Relaxed structures: Fd-3m La2Hf2O7(110) on R-3m RbLaSe2(0001)

2 cells of La2Hf2O7(110) on 10 of RbLaSe2(0001), with [1-10] along [1-100]; the film is strained by +3.5% and +1.4% in the plane and −1.6% along its normal. The learned potential PET-MAD placed the film on the substrate, for up to three pairs of terminations. DFT then relaxed up to 6 Å on each side of the interface, with the rest of the substrate held and the rest of the film rigid, and the same atoms of each slab alone.

The interface (40 Hf, 70 La, 140 O, 30 Rb and 60 Se atoms), relaxed in r2SCAN+rVV10:
340
Lattice="-6.6642 -3.8476 0 11.107 -19.2379 0 0 0 57.6" pbc="T T F"
Rb 6.632 -19.259 7.294
Rb 4.41 -15.411 7.294
Rb 2.189 -11.564 7.294
Rb -0.033 -7.716 7.294
Rb -2.254 -3.869 7.294
Se 4.443 -20.52 9.335
Se 2.222 -16.672 9.335
Se 6.654 -16.677 9.294
Se 0 -12.825 9.335
Se 4.432 -12.83 9.294
Se -2.221 -8.977 9.335
Se 2.211 -8.982 9.294
Se -4.442 -5.129 9.335
Se -0.011 -5.134 9.294
Se -2.232 -1.287 9.294
La 4.418 -17.968 10.935
La 8.904 -17.945 10.896
La 2.196 -14.12 10.935
La 6.683 -14.097 10.896
La -0.025 -10.273 10.935
La 4.462 -10.249 10.896
La -2.246 -6.425 10.935
La 2.24 -6.402 10.896
La -4.468 -2.578 10.935
La 0.019 -2.554 10.896
Se 6.664 -19.238 12.526
Se 4.443 -15.39 12.526
Se 8.886 -15.39 12.526
Se 2.221 -11.543 12.526
Se 6.664 -11.543 12.526
Se 0 -7.695 12.526
Se 4.443 -7.695 12.526
Se -2.221 -3.848 12.526
Se 2.221 -3.848 12.526
Se 0 0 12.526
Rb 4.443 -20.52 14.854
Rb 2.221 -16.673 14.854
Rb 6.664 -16.673 14.854
Rb 0 -12.825 14.854
Rb 4.443 -12.825 14.854
Rb -2.221 -8.978 14.854
Rb 2.221 -8.978 14.854
Rb -4.443 -5.13 14.854
Rb 0 -5.13 14.854
Rb -2.221 -1.282 14.854
Se 4.443 -17.955 17.183
Se 8.886 -17.955 17.183
Se 2.221 -14.108 17.183
Se 6.664 -14.108 17.183
Se 0 -10.26 17.183
Se 4.443 -10.26 17.183
Se -2.221 -6.413 17.183
Se 2.221 -6.413 17.183
Se -4.443 -2.565 17.183
Se 0 -2.565 17.183
La 6.664 -19.238 18.797
La 4.443 -15.39 18.797
La 8.886 -15.39 18.797
La 2.221 -11.543 18.797
La 6.664 -11.543 18.797
La 0 -7.695 18.797
La 4.443 -7.695 18.797
La -2.221 -3.848 18.797
La 2.221 -3.848 18.797
La 0 0 18.797
Se 4.443 -20.52 20.412
Se 2.221 -16.673 20.412
Se 6.664 -16.673 20.412
Se 0 -12.825 20.412
Se 4.443 -12.825 20.412
Se -2.221 -8.978 20.412
Se 2.221 -8.978 20.412
Se -4.443 -5.13 20.412
Se 0 -5.13 20.412
Se -2.221 -1.282 20.412
Rb 4.443 -17.955 22.741
Rb 8.886 -17.955 22.741
Rb 2.221 -14.108 22.741
Rb 6.664 -14.108 22.741
Rb 0 -10.26 22.741
Rb 4.443 -10.26 22.741
Rb -2.221 -6.413 22.741
Rb 2.221 -6.413 22.741
Rb -4.443 -2.565 22.741
Rb 0 -2.565 22.741
Se 2.217 -19.159 24.993
Se 6.689 -19.228 24.978
Se 2.188 -3.846 25.044
Se -0.042 -0.053 24.979
Se 4.448 -15.296 25.08
Se -2.146 -11.569 25.11
Se 0.034 -7.67 25.097
Se -2.2 -3.846 25.053
Se 0.038 -15.345 25.151
Se 2.286 -11.58 25.187
La 4.433 -20.579 26.524
La 6.705 -16.647 26.519
La -4.457 -5.136 26.647
La -2.236 -1.308 26.623
La 2.273 -16.608 26.711
La -2.262 -8.927 26.682
La 2.271 -8.929 26.708
La 0.025 -12.809 26.803
La 4.519 -12.79 26.821
La 0.009 -5.102 26.764
Se 4.502 -18.042 27.995
Se 6.575 -21.827 28.086
Se -0.036 -10.188 28.179
Se 8.816 -17.923 28.259
Se 2.247 -6.398 28.268
Se -2.28 -6.292 28.258
Se 6.805 -14.086 28.369
Se -0.028 -2.463 28.422
Se 4.599 -10.31 28.512
Se 2.435 -14.144 28.613
Rb 2.63 -19.193 30.334
Rb -0.108 -7.671 30.281
Rb 6.012 -16.898 30.399
Rb 1.95 -11.293 30.363
Rb 7.813 -20.319 30.472
O 3.115 -16.357 31.319
La 6.363 -12.207 31.259
O -0.013 -4.994 31.343
La 1.322 -2.431 31.321
O 5.561 -14.422 31.417
Hf 3.469 -14.42 31.493
O -2.924 -6.528 31.451
Hf -1.978 -4.679 31.569
O -4.067 -4.054 31.794
O 1.529 -13.794 31.916
O 4.077 -12.224 31.854
O -1.486 -2.636 31.912
O 5.733 -10.44 33.151
O 0.256 -0.831 33.155
O 7.333 -20.743 33.322
O 5.519 -17.569 33.275
O 8.915 -15.897 33.272
O 7.367 -13.156 33.259
O 1.716 -11.163 33.293
O -0.1 -7.99 33.278
O 3.368 -6.283 33.347
La 0.925 -5.864 33.341
O 1.794 -3.602 33.319
La 3.152 -17.364 33.414
O 3.803 -14.83 33.432
Hf 0.558 -12.892 33.432
La -2.447 -7.841 33.361
O -1.691 -5.182 33.436
Hf -4.95 -3.225 33.405
La 6.467 -15.42 33.469
Hf 3.778 -10.993 33.459
Hf -1.69 -1.4 33.484
O 4.908 -21.216 34.535
O 8.932 -18.945 34.631
O -0.641 -11.655 34.641
O 3.331 -9.344 34.635
La 6.303 -19.019 34.845
La 0.711 -9.397 34.865
O -4.146 -4.145 34.928
Hf 9.531 -16.906 34.97
O 1.365 -13.792 34.962
O 4.197 -12.159 34.957
Hf 3.959 -7.308 35.001
O -1.314 -2.54 35.006
Hf 3.486 -14.183 35.319
La 6.85 -12.252 35.277
Hf -2.044 -4.588 35.331
La 1.305 -2.678 35.306
O 3.605 -18.883 35.547
O 7.529 -16.598 35.55
O 2.796 -16.096 35.599
O 5.5 -14.537 35.579
O -1.943 -9.289 35.575
O 1.967 -7.034 35.576
O -2.752 -6.496 35.573
O -0.038 -4.934 35.578
O 6.932 -20.097 36.984
O 10.007 -17.744 36.991
O 7.746 -13.845 37.049
O 1.359 -10.488 36.991
O 4.452 -8.152 37.012
La 9.297 -20.234 37.096
Hf 3.22 -17.53 37.083
O 5.251 -17.213 37.145
Hf 6.54 -15.612 37.088
O 2.988 -13.306 37.089
La 0.322 -12.61 37.094
O 6.062 -10.94 37.089
La 3.714 -10.669 37.108
Hf -2.33 -7.917 37.078
Hf 0.987 -6.006 37.074
O 2.196 -4.231 37.059
O -2.585 -3.706 37.089
La -5.146 -3.013 37.116
O 0.531 -1.297 37.097
O -0.305 -7.601 37.152
O 3.579 -18.873 38.591
O 7.522 -16.595 38.593
O 2.796 -16.104 38.591
O 5.517 -14.534 38.591
O -1.974 -9.254 38.591
O 1.969 -6.976 38.593
O -2.757 -6.485 38.591
O -0.036 -4.915 38.591
La 6.242 -18.932 38.93
Hf 9.575 -17.007 38.93
Hf 3.467 -14.122 38.931
La 6.798 -12.198 38.93
La 0.689 -9.313 38.93
Hf 4.021 -7.388 38.93
Hf -2.087 -4.503 38.931
La 1.244 -2.579 38.93
O 4.962 -21.268 39.27
O 8.906 -18.99 39.27
O 1.415 -13.709 39.27
O 4.135 -12.139 39.269
O -0.592 -11.649 39.27
O 3.353 -9.371 39.27
O -4.138 -4.09 39.27
O -1.419 -2.52 39.269
O 7.198 -20.586 40.799
O 5.54 -17.713 40.798
La 3.189 -17.489 40.798
O 9.13 -16.24 40.798
La 6.52 -15.565 40.798
O 3.912 -14.891 40.798
O 7.502 -13.416 40.799
Hf 0.411 -12.68 40.798
O 1.644 -10.967 40.799
Hf 3.744 -10.754 40.798
O 5.844 -10.544 40.799
O -0.013 -8.094 40.798
La -2.365 -7.87 40.798
O 3.576 -6.621 40.798
La 0.967 -5.946 40.798
O -1.641 -5.272 40.798
O 1.949 -3.797 40.799
Hf -5.142 -3.061 40.798
Hf -1.81 -1.135 40.798
O 0.29 -0.925 40.799
O 4.962 -21.267 42.327
O 8.905 -18.989 42.327
O 1.413 -13.71 42.329
O 4.135 -12.14 42.327
O -0.591 -11.648 42.327
O 3.352 -9.371 42.327
O -4.14 -4.091 42.329
O -1.419 -2.521 42.327
La 6.242 -18.932 42.666
Hf 9.575 -17.008 42.666
Hf 3.466 -14.122 42.666
La 6.798 -12.199 42.666
La 0.689 -9.313 42.666
Hf 4.022 -7.389 42.666
Hf -2.088 -4.503 42.666
La 1.244 -2.58 42.666
O 3.58 -18.872 43.005
O 7.524 -16.595 43.006
O 2.798 -16.104 43.006
O 5.517 -14.535 43.006
O -1.974 -9.253 43.005
O 1.97 -6.976 43.006
O -2.756 -6.485 43.006
O -0.036 -4.916 43.006
O 6.947 -20.15 44.535
O 10.021 -17.777 44.534
Hf 3.188 -17.487 44.534
O 5.289 -17.278 44.535
Hf 6.52 -15.566 44.534
O 7.753 -13.853 44.534
O 3.021 -13.354 44.534
La 0.411 -12.679 44.534
O 6.095 -10.979 44.533
La 3.744 -10.756 44.534
O 1.393 -10.531 44.535
O 4.468 -8.158 44.534
Hf -2.365 -7.868 44.534
O -0.265 -7.659 44.535
Hf 0.966 -5.947 44.534
O 2.2 -4.234 44.534
O -2.533 -3.735 44.534
La -5.142 -3.06 44.534
O 0.542 -1.361 44.533
La -1.809 -1.137 44.534
O 3.568 -18.871 46.036
O 7.528 -16.59 46.035
O 2.773 -16.093 46.033
O 5.523 -14.505 46.034
O -1.986 -9.252 46.036
O 1.974 -6.971 46.035
O -2.781 -6.474 46.033
O -0.03 -4.886 46.034
Hf 3.511 -14.199 46.307
La 6.869 -12.329 46.281
Hf -2.042 -4.58 46.307
La 1.316 -2.71 46.281
La 6.253 -18.939 46.605
Hf 9.525 -16.923 46.552
La 0.7 -9.32 46.605
Hf 3.972 -7.304 46.552
O 1.414 -13.765 46.672
O 4.186 -12.164 46.67
O -4.14 -4.146 46.672
O -1.367 -2.545 46.67
O 4.912 -21.261 46.923
O 8.928 -18.943 46.922
O -0.641 -11.642 46.923
O 3.374 -9.324 46.922
O 7.285 -20.732 48.19
O 5.454 -17.563 48.2
O 3.91 -14.885 48.181
Hf 0.584 -12.8 48.164
O 1.731 -11.113 48.19
Hf 3.767 -10.965 48.165
O -0.099 -7.944 48.2
O -1.644 -5.266 48.181
Hf -4.97 -3.181 48.164
Hf -1.787 -1.346 48.165
La 3.165 -17.491 48.348
O 8.949 -15.923 48.284
O 7.383 -13.206 48.292
La -2.389 -7.872 48.348
O 3.395 -6.304 48.284
O 1.829 -3.587 48.292
La 6.531 -15.541 48.356
O 5.789 -10.447 48.437
La 0.978 -5.922 48.356
O 0.235 -0.828 48.437
O 1.487 -13.679 49.745
O 4.064 -12.19 49.742
O -4.067 -4.06 49.745
O -1.49 -2.571 49.742
Hf 3.551 -14.257 49.97
Hf -2.003 -4.638 49.97
La 6.741 -12.045 50.07
La 1.187 -2.426 50.07
O 2.625 -16.075 50.296
O 5.574 -14.39 50.302
O -2.929 -6.456 50.296
O 0.021 -4.771 50.302

The strained slab of Fd-3m La2Hf2O7(110) alone (40 Hf, 40 La and 140 O atoms), relaxed in r2SCAN+rVV10:
220
Lattice="-6.6642 -3.8476 0 11.107 -19.2379 0 0 0 32" pbc="T T F"
O 2.705 -16.067 6.507
O 5.6 -14.31 6.505
O -2.869 -6.443 6.51
O 0.045 -4.699 6.509
La 6.643 -12.103 6.726
La 1.115 -2.474 6.727
Hf 3.553 -14.248 6.834
Hf -2.001 -4.626 6.834
O 1.531 -13.643 7.047
O 4.112 -12.151 7.046
O -4.029 -4.026 7.046
O -1.446 -2.538 7.048
La 3.173 -17.427 8.45
O 5.82 -10.456 8.372
O 0.265 -0.837 8.37
O 5.473 -17.553 8.549
O 8.948 -15.888 8.504
La 6.541 -15.514 8.498
O 7.397 -13.212 8.524
O -0.08 -7.933 8.548
La -2.38 -7.811 8.457
O 3.397 -6.264 8.503
La 0.983 -5.892 8.49
O 1.846 -3.592 8.526
O 7.317 -20.744 8.618
O 3.917 -14.838 8.628
Hf 0.615 -12.823 8.639
O 1.763 -11.126 8.617
O -1.638 -5.221 8.628
Hf -4.942 -3.202 8.64
Hf -1.751 -1.348 8.65
Hf 3.801 -10.962 8.65
O 4.925 -21.247 9.824
O 8.947 -18.926 9.836
O -0.623 -11.635 9.839
O 3.389 -9.295 9.816
La 6.295 -18.988 10.094
O 1.429 -13.776 10.139
O 4.222 -12.155 10.139
La 0.75 -9.362 10.095
O -4.126 -4.156 10.136
O -1.33 -2.537 10.141
Hf 9.545 -16.9 10.189
Hf 3.991 -7.28 10.188
Hf 3.534 -14.188 10.535
La 6.896 -12.297 10.539
Hf -2.02 -4.569 10.535
La 1.339 -2.681 10.541
O 7.543 -16.617 10.746
O 1.991 -6.998 10.747
O 3.632 -18.885 10.754
O 2.826 -16.104 10.764
O 5.545 -14.533 10.769
O -1.921 -9.263 10.752
O -2.728 -6.484 10.765
O -0.009 -4.915 10.769
O 6.947 -20.102 12.197
O 10.028 -17.752 12.203
O 1.389 -10.486 12.197
O 4.481 -8.127 12.202
La 5.926 -22.227 12.296
La 9.304 -20.252 12.289
Hf 3.253 -17.527 12.264
O 5.284 -17.221 12.34
Hf 6.561 -15.614 12.268
O 7.776 -13.843 12.262
O 3.038 -13.303 12.282
La 0.318 -12.593 12.277
O 6.085 -10.93 12.289
La 3.736 -10.69 12.309
Hf -2.3 -7.907 12.264
O -0.269 -7.603 12.339
Hf 1.008 -5.996 12.268
O 2.223 -4.225 12.262
O -2.535 -3.695 12.282
O 0.54 -1.306 12.289
O 3.603 -18.867 13.787
O 7.546 -16.59 13.79
O 2.82 -16.098 13.788
O 5.541 -14.528 13.788
O -1.95 -9.248 13.787
O 1.992 -6.97 13.79
O -2.734 -6.479 13.788
O -0.012 -4.909 13.788
La 6.266 -18.926 14.127
Hf 9.598 -17.001 14.127
Hf 3.49 -14.116 14.127
La 6.822 -12.192 14.127
La 0.712 -9.307 14.127
Hf 4.045 -7.382 14.127
Hf -2.063 -4.497 14.127
La 1.268 -2.574 14.127
O 4.986 -21.262 14.466
O 8.93 -18.984 14.467
O 1.439 -13.703 14.467
O 4.159 -12.133 14.466
O -0.568 -11.643 14.466
O 3.377 -9.365 14.467
O -4.115 -4.084 14.467
O -1.395 -2.514 14.466
O 7.221 -20.58 15.995
O 5.564 -17.707 15.994
La 3.213 -17.483 15.995
O 9.153 -16.234 15.995
La 6.544 -15.559 15.995
O 3.936 -14.885 15.995
O 7.526 -13.411 15.996
Hf 0.435 -12.674 15.995
O 1.668 -10.961 15.995
Hf 3.767 -10.748 15.995
O 5.868 -10.538 15.996
O 0.01 -8.088 15.994
La -2.341 -7.864 15.995
O 3.6 -6.615 15.995
La 0.991 -5.94 15.995
O -1.618 -5.266 15.995
O 1.972 -3.792 15.996
Hf -5.119 -3.055 15.995
Hf -1.786 -1.129 15.995
O 0.314 -0.919 15.996
O 4.986 -21.261 17.524
O 8.929 -18.984 17.524
O 1.437 -13.704 17.525
O 4.158 -12.134 17.523
O -0.568 -11.642 17.524
O 3.375 -9.365 17.524
O -4.116 -4.085 17.525
O -1.395 -2.515 17.523
La 6.266 -18.926 17.862
Hf 9.599 -17.002 17.863
Hf 3.49 -14.116 17.863
La 6.821 -12.193 17.863
La 0.713 -9.307 17.862
Hf 4.046 -7.383 17.863
Hf -2.064 -4.497 17.863
La 1.268 -2.574 17.863
O 3.603 -18.866 18.201
O 7.548 -16.589 18.203
O 2.821 -16.098 18.203
O 5.541 -14.529 18.202
O -1.95 -9.247 18.201
O 1.994 -6.97 18.203
O -2.732 -6.479 18.203
O -0.012 -4.91 18.202
O 6.971 -20.144 19.731
O 10.045 -17.771 19.73
Hf 3.212 -17.481 19.73
O 5.312 -17.272 19.732
Hf 6.544 -15.56 19.731
O 7.777 -13.847 19.731
O 3.045 -13.348 19.73
La 0.435 -12.673 19.731
O 6.119 -10.974 19.73
La 3.768 -10.75 19.73
O 1.417 -10.525 19.731
O 4.491 -8.152 19.73
Hf -2.341 -7.862 19.73
O -0.241 -7.653 19.732
Hf 0.99 -5.941 19.731
O 2.223 -4.228 19.731
O -2.509 -3.729 19.73
La -5.118 -3.054 19.731
O 0.566 -1.355 19.73
La -1.785 -1.131 19.73
O 3.592 -18.865 21.232
O 7.552 -16.584 21.231
O 2.796 -16.088 21.23
O 5.547 -14.499 21.231
O -1.962 -9.246 21.232
O 1.998 -6.965 21.231
O -2.757 -6.469 21.23
O -0.007 -4.88 21.231
Hf 3.535 -14.193 21.504
La 6.893 -12.323 21.477
Hf -2.019 -4.574 21.504
La 1.34 -2.704 21.477
Hf 9.549 -16.917 21.749
Hf 3.996 -7.298 21.749
La 6.277 -18.933 21.802
La 0.724 -9.314 21.802
O 1.437 -13.759 21.869
O 4.21 -12.158 21.867
O -4.116 -4.14 21.869
O -1.343 -2.539 21.867
O 4.936 -21.255 22.12
O 8.951 -18.938 22.119
O -0.617 -11.636 22.12
O 3.398 -9.319 22.119
O 7.308 -20.726 23.386
O 5.478 -17.557 23.397
O 3.934 -14.879 23.378
Hf 0.608 -12.794 23.36
O 1.755 -11.107 23.386
Hf 3.791 -10.959 23.362
O -0.076 -7.938 23.397
O -1.62 -5.26 23.378
Hf -4.946 -3.175 23.36
Hf -1.763 -1.34 23.362
La 3.188 -17.485 23.544
O 8.973 -15.917 23.48
O 7.407 -13.2 23.488
La -2.365 -7.866 23.544
O 3.419 -6.298 23.48
O 1.853 -3.581 23.488
La 6.555 -15.535 23.553
O 5.813 -10.441 23.633
La 1.002 -5.916 23.553
O 0.259 -0.822 23.633
O 1.51 -13.673 24.941
O 4.088 -12.184 24.938
O -4.043 -4.055 24.941
O -1.466 -2.565 24.938
Hf 3.575 -14.251 25.166
Hf -1.979 -4.632 25.166
La 6.764 -12.039 25.266
La 1.211 -2.42 25.266
O 2.649 -16.069 25.492
O 5.598 -14.384 25.498
O -2.905 -6.45 25.492
O 0.045 -4.765 25.498
